Relaxed structures: Pnma SrZrO3(010) on P42/nmc HfO2(001)

2 cells of SrZrO3(010) on 5 of HfO2(001), with [101] along [120]; the film is strained by −2.5% and −3.3% in the plane and +2.3% along its normal. The learned potential PET-MAD placed the film on the substrate, for up to three pairs of terminations. DFT then relaxed up to 6 Å on each side of the interface, with the rest of the substrate held and the rest of the film rigid, and the same atoms of each slab alone.

The interface (35 Hf, 130 O, 20 Sr and 20 Zr atoms), relaxed in r2SCAN+rVV10:
205
Lattice="3.5642 7.1284 0 -7.1284 3.5642 0 0 0 51.84" pbc="T T F"
O -5.373 3.572 6.699
O -1.809 3.572 6.699
O 1.755 3.572 6.699
O -1.809 7.136 6.699
O 1.755 7.136 6.699
Hf -1.805 1.789 7.643
Hf -5.369 5.354 7.643
Hf -1.805 5.354 7.643
Hf 1.76 5.354 7.643
Hf -1.805 8.918 7.643
O -0.022 1.791 8.577
O -3.586 5.355 8.577
O -0.022 5.355 8.577
O -3.586 8.92 8.577
O -0.022 8.92 8.577
O -5.367 3.571 9.308
O -1.803 3.571 9.308
O 1.761 3.571 9.308
O -1.803 7.135 9.308
O 1.761 7.135 9.308
Hf -3.588 3.565 10.281
Hf -0.024 3.565 10.281
Hf -3.588 7.129 10.281
Hf -0.024 7.129 10.281
Hf 3.541 7.129 10.281
O -0.004 1.783 11.28
O -3.569 5.347 11.28
O -0.004 5.347 11.28
O -3.569 8.911 11.28
O -0.004 8.911 11.28
O -5.345 3.564 11.878
O -1.78 3.564 11.878
O -5.345 7.129 11.878
O -1.78 7.129 11.878
O 1.784 7.129 11.878
Hf -1.782 1.782 12.891
Hf -5.346 5.346 12.891
Hf -1.782 5.346 12.891
Hf 1.782 5.346 12.891
Hf -1.782 8.911 12.891
O -3.564 1.782 13.93
O 0 1.782 13.93
O -3.564 5.346 13.93
O 0 5.346 13.93
O -3.564 8.911 13.93
O -5.346 3.564 14.429
O -1.782 3.564 14.429
O 1.782 3.564 14.429
O -1.782 7.128 14.429
O 1.782 7.128 14.429
Hf 0 0 15.467
Hf -3.564 3.564 15.467
Hf 0 3.564 15.467
Hf -3.564 7.128 15.467
Hf 0 7.128 15.467
O -3.564 1.782 16.506
O 0 1.782 16.506
O -3.564 5.346 16.506
O 0 5.346 16.506
O -3.564 8.911 16.506
O -5.346 3.564 17.005
O -1.782 3.564 17.005
O 1.782 3.564 17.005
O -1.782 7.128 17.005
O 1.782 7.128 17.005
Hf -1.782 1.782 18.044
Hf -5.346 5.346 18.044
Hf -1.782 5.346 18.044
Hf 1.782 5.346 18.044
Hf -1.782 8.911 18.044
O 0.009 1.82 19.03
O -3.569 9.13 18.992
O -3.565 1.802 19.096
O -3.551 5.366 19.139
O -0.015 5.457 19.067
O -1.763 3.597 19.509
O 1.803 3.629 19.602
O -5.311 3.613 19.667
O -1.856 7.21 19.695
O 1.757 7.227 19.666
Hf -3.482 3.541 20.608
Hf -0.026 3.544 20.608
Hf -0.016 7.178 20.631
Hf -3.537 10.674 20.611
Hf -3.631 6.902 20.759
O 0.086 1.782 21.522
O -0.026 5.381 21.627
O -3.692 8.834 21.561
O -0.273 8.963 21.711
O -3.853 5.144 21.783
O -1.751 3.499 22.023
O -5.361 7.082 22.236
O 1.617 7.278 22.322
O -2.064 6.919 22.367
O -5.745 3.468 22.473
Hf 1.718 5.38 22.998
Hf -5.654 5.303 23.211
Hf -2.105 8.761 23.178
Hf -2.198 1.978 23.35
Hf -1.541 5.213 23.485
O -0.337 1.988 24.165
O 0.261 4.926 24.2
O -2.65 3.723 24.292
O -0.479 8.504 24.278
O -3.831 8.992 24.267
O -4.879 5.309 25.054
O -1.967 6.096 25.293
Zr 0.567 2.441 26.249
Zr -2.961 4.287 26.287
Zr 2.592 5.898 26.336
O 0.878 6.985 26.251
Zr -0.984 7.789 26.315
O 0.036 0.535 26.543
O -3.897 2.605 26.747
O -1.188 3.392 26.675
O 1.619 4.133 26.702
O -2.8 8.472 26.859
Sr -1.985 1.449 28.284
O -2.942 4.815 28.263
O 0.945 2.192 28.369
Sr -5.675 3.257 28.431
Sr -0.141 5.029 28.377
O -0.81 7.41 28.375
O 2.414 6.17 28.459
Sr -3.916 7.017 28.513
O -1.22 3.009 30.086
O -4.038 2.644 30.173
O 1.254 4.42 30.312
O -2.965 8.352 30.29
Zr -2.804 4.254 30.45
Zr 0.737 2.455 30.466
Zr 2.528 6.023 30.519
Zr -1.001 7.8 30.465
O 0.223 0.497 30.747
O -4.415 5.493 30.746
O -1.538 5.83 30.741
O 0.953 7.304 30.785
Sr -1.755 1.596 32.568
O 0.553 2.754 32.571
Sr -5.333 3.428 32.569
O -2.769 3.878 32.57
Sr 0.014 5.21 32.569
O 2.578 5.66 32.57
Sr -3.538 6.943 32.568
O -1.229 8.101 32.571
O 0.234 0.491 34.399
O -4.407 5.496 34.382
O -1.549 5.837 34.399
O 0.939 7.278 34.382
Zr 0.756 2.458 34.667
Zr -2.809 4.239 34.666
Zr 2.538 6.021 34.666
Zr -1.026 7.804 34.667
O -4.066 2.641 34.94
O 1.281 4.423 34.94
O -1.207 2.986 34.955
O -2.989 8.333 34.955
Sr -2.075 1.536 36.765
O 0.957 2.161 36.766
Sr -5.63 3.269 36.764
O -2.847 4.599 36.766
Sr -0.284 5.051 36.764
O 2.499 6.381 36.766
Sr -3.857 6.882 36.765
O -0.825 7.507 36.766
O -4.071 2.641 38.594
O -1.21 2.981 38.582
O 1.276 4.423 38.594
O -2.992 8.328 38.582
Zr 0.756 2.457 38.863
Zr -2.809 4.239 38.862
Zr 2.537 6.021 38.862
Zr -1.026 7.803 38.863
O 0.229 0.491 39.137
O -1.553 5.838 39.137
O -4.41 5.493 39.153
O 0.936 7.275 39.153
Sr -1.767 1.61 40.947
Sr -5.336 3.408 40.945
O -2.778 3.912 40.95
Sr 0.01 5.19 40.945
O 2.568 5.694 40.95
Sr -3.549 6.956 40.947
O 0.574 2.735 40.95
O -1.208 8.081 40.95
O -6.81 4.022 42.86
O -4.36 5.576 42.857
O -1.464 5.804 42.86
O 0.987 7.358 42.857
Zr 0.753 2.471 43.085
Zr -2.802 4.228 43.087
Zr 2.544 6.01 43.087
Zr -1.029 7.817 43.085
O -4.154 2.693 43.265
O -1.249 2.887 43.265
O 1.192 4.475 43.265
O -3.031 8.234 43.265
Sr -2.028 1.434 45.039
Sr -5.651 3.39 45.042
Sr -0.304 5.172 45.042
Sr -3.81 6.781 45.039
O 0.958 2.247 45.143
O -2.773 4.529 45.142
O 2.573 6.311 45.142
O -0.824 7.593 45.143

The strained slab of Pnma SrZrO3(010) alone (60 O, 20 Sr and 20 Zr atoms), relaxed in r2SCAN+rVV10:
100
Lattice="3.5642 7.1284 0 -7.1284 3.5642 0 0 0 33.6" pbc="T T F"
O -4.429 5.478 7.241
O 0.917 7.261 7.237
O 0.201 0.499 7.266
O -1.582 5.845 7.266
Zr 0.749 2.381 7.593
Zr -2.866 4.301 7.593
Zr 2.48 6.084 7.592
Zr -1.033 7.727 7.593
O -3.9 2.562 7.846
O -1.127 3.146 7.834
O 1.446 4.345 7.844
O -2.909 8.492 7.831
Sr -2.095 1.59 9.504
Sr -5.616 3.228 9.508
Sr -0.269 5.01 9.509
Sr -3.876 6.936 9.502
O 0.933 2.111 9.585
O -2.888 4.627 9.585
O 2.458 6.408 9.584
O -0.85 7.457 9.584
O -4.072 2.636 11.386
O -1.219 2.988 11.374
O 1.274 4.418 11.387
O -3.002 8.335 11.373
Zr 0.747 2.456 11.686
Zr -2.818 4.243 11.686
Zr 2.528 6.025 11.686
Zr -1.036 7.802 11.686
O 0.213 0.493 11.971
O -4.426 5.487 11.984
O -1.569 5.839 11.971
O 0.92 7.269 11.982
Sr -1.767 1.599 13.763
O 0.541 2.756 13.766
Sr -5.344 3.43 13.765
O -2.78 3.88 13.765
Sr 0.002 5.212 13.765
O 2.566 5.663 13.765
Sr -3.549 6.945 13.763
O -1.241 8.103 13.766
O 0.222 0.493 15.594
O -4.419 5.498 15.578
O -1.56 5.839 15.594
O 0.927 7.28 15.578
Zr 0.745 2.46 15.862
Zr -2.82 4.241 15.861
Zr 2.526 6.023 15.861
Zr -1.037 7.806 15.862
O -4.077 2.643 16.135
O 1.269 4.425 16.135
O -1.218 2.989 16.15
O -3 8.335 16.15
Sr -2.086 1.538 17.96
O 0.946 2.163 17.961
Sr -5.641 3.271 17.959
O -2.859 4.601 17.962
Sr -0.295 5.053 17.959
O 2.488 6.383 17.962
Sr -3.869 6.885 17.96
O -0.837 7.509 17.961
O -4.082 2.643 19.79
O -1.222 2.983 19.777
O 1.264 4.426 19.79
O -3.004 8.33 19.777
Zr 0.744 2.459 20.058
Zr -2.821 4.241 20.058
Zr 2.525 6.023 20.058
Zr -1.038 7.805 20.058
O 0.217 0.494 20.332
O -4.422 5.495 20.348
O -1.565 5.84 20.332
O 0.925 7.278 20.348
Sr -1.779 1.612 22.142
O 0.563 2.737 22.146
Sr -5.348 3.41 22.141
O -2.789 3.914 22.145
Sr -0.001 5.192 22.141
O 2.557 5.696 22.145
Sr -3.561 6.958 22.142
O -1.219 8.083 22.146
O -6.821 4.024 24.055
O -4.371 5.578 24.052
O -1.475 5.806 24.055
O 0.975 7.361 24.052
Zr 0.742 2.473 24.281
Zr -2.814 4.23 24.282
Zr 2.533 6.012 24.282
Zr -1.04 7.819 24.281
O -4.166 2.695 24.46
O -1.26 2.89 24.46
O 1.18 4.477 24.46
O -3.042 8.236 24.46
Sr -2.039 1.437 26.235
Sr -5.662 3.392 26.238
Sr -0.316 5.174 26.238
Sr -3.821 6.783 26.235
O 0.947 2.249 26.338
O -2.785 4.531 26.337
O 2.562 6.313 26.337
O -0.836 7.596 26.338

The interface (35 Hf, 130 O, 20 Sr and 20 Zr atoms), relaxed in r2SCAN+rVV10:
205
Lattice="3.5642 7.1284 0 -7.1284 3.5642 0 0 0 51.84" pbc="T T F"
O -5.373 3.572 6.543
O -1.809 3.572 6.543
O 1.755 3.572 6.543
O -1.809 7.136 6.543
O 1.755 7.136 6.543
Hf -1.805 1.789 7.487
Hf -5.369 5.354 7.487
Hf -1.805 5.354 7.487
Hf 1.76 5.354 7.487
Hf -1.805 8.918 7.487
O -0.022 1.791 8.421
O -3.586 5.355 8.421
O -0.022 5.355 8.421
O -3.586 8.92 8.421
O -0.022 8.92 8.421
O -5.367 3.571 9.152
O -1.803 3.571 9.152
O 1.761 3.571 9.152
O -1.803 7.135 9.152
O 1.761 7.135 9.152
Hf -3.588 3.565 10.125
Hf -0.024 3.565 10.125
Hf -3.588 7.129 10.125
Hf -0.024 7.129 10.125
Hf 3.541 7.129 10.125
O -0.004 1.783 11.124
O -3.569 5.347 11.124
O -0.004 5.347 11.124
O -3.569 8.911 11.124
O -0.004 8.911 11.124
O -5.345 3.564 11.722
O -1.78 3.564 11.722
O -5.345 7.129 11.722
O -1.78 7.129 11.722
O 1.784 7.129 11.722
Hf -1.782 1.782 12.735
Hf -5.346 5.346 12.735
Hf -1.782 5.346 12.735
Hf 1.782 5.346 12.735
Hf -1.782 8.911 12.735
O -3.564 1.782 13.773
O 0 1.782 13.773
O -3.564 5.346 13.773
O 0 5.346 13.773
O -3.564 8.911 13.773
O -5.346 3.564 14.273
O -1.782 3.564 14.273
O 1.782 3.564 14.273
O -1.782 7.128 14.273
O 1.782 7.128 14.273
Hf 0 0 15.311
Hf -3.564 3.564 15.311
Hf 0 3.564 15.311
Hf -3.564 7.128 15.311
Hf 0 7.128 15.311
O -3.564 1.782 16.35
O 0 1.782 16.35
O -3.564 5.346 16.35
O 0 5.346 16.35
O -3.564 8.911 16.35
O -5.346 3.564 16.849
O -1.782 3.564 16.849
O 1.782 3.564 16.849
O -1.782 7.128 16.849
O 1.782 7.128 16.849
Hf -1.782 1.782 17.887
Hf -5.346 5.346 17.887
Hf -1.782 5.346 17.887
Hf 1.782 5.346 17.887
Hf -1.782 8.911 17.887
O -0.007 5.549 18.845
O -3.573 1.839 18.88
O 0.027 1.84 18.896
O -3.568 5.365 18.924
O -3.569 9.016 18.892
O -1.714 3.602 19.411
O 1.768 7.227 19.423
O 1.784 3.637 19.555
O -1.854 7.229 19.602
O -5.345 3.609 19.654
Hf -3.454 3.593 20.443
Hf 3.484 7.049 20.454
Hf 0.012 7.19 20.46
Hf -0.002 3.389 20.561
Hf -3.596 7.11 20.622
O -0.167 1.626 21.442
O -3.578 1.862 21.413
O -0.105 5.33 21.382
O -3.496 5.317 21.541
O -3.796 8.914 21.526
O -1.753 3.535 22.034
O 1.554 7.101 22.072
O 1.619 3.343 22.326
O -1.93 7.3 22.522
Hf 1.575 5.271 22.918
Hf -1.93 1.761 22.97
Hf -1.769 5.354 22.962
O -5.496 3.555 23.241
Hf -5.319 5.391 23.872
Hf -2.057 8.861 23.925
O -0.278 1.827 24.082
O -0.08 5.327 24.072
O -3.509 1.79 24.157
O -3.174 5.238 24.322
O -4.154 8.65 24.269
O -5.273 5.457 25.888
O -2.09 8.866 25.962
Sr -3.51 3.142 26.222
Sr 1.379 4.603 26.243
Sr -1.628 6.288 26.275
Sr -0.477 1.211 26.387
O -0.945 3.727 26.408
O 0.758 6.975 26.394
O -4.075 7.441 27.877
O -2.679 5.004 28.07
O -2.358 2.086 28.195
O 2.828 6.703 28.235
Zr -2.733 8.977 28.183
O -5.056 3.497 28.318
Zr -4.626 5.512 28.313
Zr -1.081 3.681 28.42
Zr 0.795 7.207 28.356
O 0.534 2.406 28.599
O -1.211 7.693 28.589
O 0.211 5.253 28.689
Sr -0.053 0.819 30.432
Sr -3.722 2.576 30.393
Sr 1.732 4.493 30.437
O -4.349 5.658 30.361
Sr -1.861 6.22 30.446
O -3.025 8.95 30.363
O -1.487 3.666 30.489
O 1.095 7.405 30.484
O -5.113 3.49 32.238
O 0.233 5.272 32.238
O 0.575 2.414 32.255
O -1.208 7.76 32.255
Zr -1.024 3.674 32.522
Zr -4.587 5.455 32.523
Zr 0.759 7.237 32.523
Zr -2.806 9.02 32.522
O -2.276 2.071 32.811
O -2.622 4.931 32.795
O 2.725 6.713 32.795
O -4.058 7.418 32.811
Sr -0.212 1.149 34.62
Sr -3.727 2.94 34.62
O -0.664 3.712 34.622
Sr 1.62 4.722 34.62
O -4.884 5.254 34.622
Sr -1.994 6.495 34.62
O 0.462 7.036 34.622
O -2.446 9.059 34.622
O -2.281 2.075 36.438
O -4.064 7.421 36.438
O -2.622 4.936 36.45
O 2.725 6.718 36.45
Zr -1.024 3.675 36.718
Zr -4.588 5.456 36.718
Zr 0.758 7.238 36.718
Zr -2.806 9.021 36.718
O 0.575 2.418 36.993
O -5.116 3.493 37.008
O 0.231 5.275 37.008
O -1.207 7.765 36.993
Sr -0.053 0.851 38.817
Sr -3.666 2.62 38.815
O -1.384 3.634 38.818
Sr 1.68 4.402 38.815
O -4.291 5.659 38.818
Sr -1.835 6.198 38.817
O 1.056 7.441 38.818
O -3.166 8.98 38.818
O 0.575 2.414 40.647
O -5.113 3.49 40.63
O 0.233 5.272 40.63
O -1.208 7.76 40.647
Zr -1.022 3.67 40.903
Zr -4.586 5.453 40.904
Zr 0.761 7.235 40.904
Zr -2.804 9.016 40.903
O -2.288 2.079 41.202
O -2.619 4.939 41.191
O 2.728 6.721 41.191
O -4.071 7.425 41.202
O -0.653 3.732 43.002
O -4.915 5.269 43.001
O 0.431 7.051 43.001
O -2.435 9.079 43.002
Sr -0.241 1.12 43.075
Sr -3.677 2.942 43.081
Sr 1.67 4.724 43.081
Sr -2.023 6.466 43.075
O -2.133 1.985 44.774
O -2.69 4.767 44.761
O 2.656 6.55 44.761
O -3.916 7.331 44.774
Zr -0.962 3.716 44.998
Zr -4.661 5.449 44.997
Zr 0.686 7.231 44.997
Zr -2.744 9.062 44.998
O 0.573 2.412 45.293
O -5.11 3.488 45.322
O 0.236 5.27 45.322
O -1.209 7.758 45.293

The strained slab of Pnma SrZrO3(010) alone (60 O, 20 Sr and 20 Zr atoms), relaxed in r2SCAN+rVV10:
100
Lattice="3.5642 7.1284 0 -7.1284 3.5642 0 0 0 33.6" pbc="T T F"
O -0.74 3.652 7.258
O -4.789 5.265 7.258
O 0.558 7.05 7.258
O -2.518 8.993 7.258
Sr -0.088 1.17 7.37
Sr -3.824 2.892 7.368
Sr 1.522 4.676 7.369
Sr -1.866 6.511 7.37
O -2.37 2.117 9.135
O -2.564 5.023 9.143
O 2.783 6.804 9.14
O -4.153 7.463 9.136
Zr -1.032 3.668 9.318
Zr -4.566 5.46 9.316
Zr 0.781 7.242 9.318
Zr -2.813 9.013 9.316
O 0.548 2.337 9.537
O -5.033 3.447 9.54
O 0.314 5.23 9.539
O -1.232 7.684 9.539
O -1.339 3.635 11.443
O -4.307 5.627 11.443
O 1.043 7.409 11.443
O -3.121 8.981 11.443
Sr -0.06 0.857 11.456
Sr -3.655 2.629 11.453
Sr 1.693 4.413 11.453
Sr -1.846 6.204 11.457
O 0.581 2.413 13.272
O -5.107 3.489 13.256
O 0.239 5.272 13.256
O -1.202 7.759 13.272
Zr -1.018 3.673 13.54
Zr -4.581 5.454 13.54
Zr 0.765 7.236 13.54
Zr -2.8 9.019 13.54
O -2.27 2.071 13.828
O -2.615 4.93 13.813
O 2.731 6.712 13.813
O -4.052 7.417 13.828
Sr -0.206 1.148 15.637
Sr -3.721 2.939 15.638
O -0.658 3.711 15.64
Sr 1.626 4.721 15.638
O -4.878 5.253 15.639
Sr -1.988 6.494 15.637
O 0.468 7.035 15.639
O -2.44 9.058 15.64
O -2.275 2.074 17.455
O -2.615 4.935 17.468
O 2.731 6.717 17.468
O -4.057 7.42 17.455
Zr -1.018 3.674 17.736
Zr -4.582 5.455 17.736
Zr 0.764 7.237 17.736
Zr -2.8 9.02 17.736
O 0.581 2.417 18.01
O -5.11 3.492 18.026
O 0.237 5.274 18.026
O -1.201 7.764 18.01
Sr -0.047 0.851 19.835
Sr -3.66 2.619 19.833
O -1.378 3.633 19.836
Sr 1.686 4.402 19.833
O -4.284 5.658 19.836
Sr -1.829 6.197 19.835
O 1.062 7.44 19.836
O -3.16 8.979 19.836
O -5.107 3.489 21.648
O 0.239 5.272 21.648
O 0.581 2.413 21.664
O -1.202 7.759 21.664
Zr -1.016 3.669 21.921
Zr -4.58 5.452 21.922
Zr 0.767 7.234 21.922
Zr -2.798 9.015 21.921
O -2.282 2.078 22.22
O -2.612 4.938 22.208
O 2.734 6.721 22.208
O -4.065 7.424 22.22
O -0.647 3.732 24.02
O -4.909 5.268 24.019
O 0.438 7.05 24.019
O -2.429 9.078 24.02
Sr -0.234 1.119 24.093
Sr -3.671 2.941 24.099
Sr 1.676 4.724 24.099
Sr -2.017 6.465 24.093
O -2.127 1.984 25.791
O -2.684 4.766 25.779
O 2.662 6.549 25.779
O -3.909 7.33 25.791
Zr -0.956 3.715 26.015
Zr -4.654 5.448 26.015
Zr 0.692 7.23 26.015
Zr -2.738 9.061 26.015
O 0.579 2.411 26.311
O -5.104 3.487 26.339
O 0.242 5.269 26.339
O -1.203 7.758 26.311
